Relaxed surfaces of ScTi3N4 (Cmmm)

Miller indices refer to the conventional cell with roughly a = 6.1 Å, b = 8.6 Å, c = 3.0 Å. A slab's termination, or an adsorbate's site, needn't be the most stable one. Unless it was free, the lattice is the bulk crystal's, which may come from another functional.

A (201) slab with Cl added as an adsorbate (ClN16Sc4Ti12), relaxed in RPBE with the first 16 atoms held:
33
Lattice="6.1286 0 0 0.0038 6.1286 0 0 0 21.4762" pbc="T T F"
Sc 1.521 1.521 6.21
N 3.098 3.096 6.202
N 6.094 3.094 6.24
N 3.097 6.093 6.24
N 6.086 6.083 6.179
Ti 4.574 1.555 6.409
Ti 1.558 4.573 6.409
Ti 4.602 4.599 6.391
N 4.579 4.576 8.335
Sc 0.012 0.012 8.433
N 1.555 1.554 8.372
N 4.578 1.557 8.378
Ti 3.05 3.049 8.429
N 1.56 4.577 8.378
Ti 3.034 0.04 8.476
Ti 0.042 3.034 8.476
Ti 4.538 1.589 10.527
Ti 1.591 4.538 10.527
N 0.024 0.024 10.645
N 3.044 0.026 10.601
Ti 1.569 1.568 10.559
N 0.028 3.044 10.601
N 3.045 3.044 10.596
Sc 4.576 4.573 10.565
Ti 3.041 0.048 12.578
Ti 0.05 3.042 12.578
Ti 6.126 6.122 12.589
N 1.508 1.507 12.714
N 4.647 1.514 12.687
N 1.516 4.646 12.687
N 4.672 4.668 12.765
Sc 3.105 3.103 13.157
Cl 3.037 3.033 15.514

A (201) slab with Cl added as an adsorbate (ClN16Sc4Ti12), relaxed in RPBE with the first 16 atoms held:
33
Lattice="6.1286 0 0 0.0038 6.1286 0 0 0 21.4762" pbc="T T F"
Sc 1.521 1.521 6.21
N 3.098 3.096 6.202
N 6.094 3.094 6.24
N 3.097 6.093 6.24
N 6.086 6.083 6.179
Ti 4.574 1.555 6.409
Ti 1.558 4.573 6.409
Ti 4.602 4.599 6.391
N 4.579 4.576 8.335
Sc 0.012 0.012 8.433
N 1.555 1.554 8.372
N 4.578 1.557 8.378
Ti 3.05 3.049 8.429
N 1.56 4.577 8.378
Ti 3.034 0.04 8.476
Ti 0.042 3.034 8.476
Ti 4.541 1.547 10.528
Ti 1.59 4.587 10.525
N 0.025 0.025 10.643
N 3.045 0.025 10.625
Ti 1.57 1.542 10.551
N 0.029 3.046 10.591
N 3.047 3.046 10.62
Sc 4.574 4.599 10.554
Ti 0.028 3.055 12.549
Ti 0.007 6.127 12.597
N 1.492 1.521 12.704
N 4.66 1.522 12.673
N 1.502 4.62 12.679
Ti 3.043 0.025 12.79
Sc 3.089 3.077 12.833
N 4.687 4.615 12.751
Cl 3.048 0.064 15.154
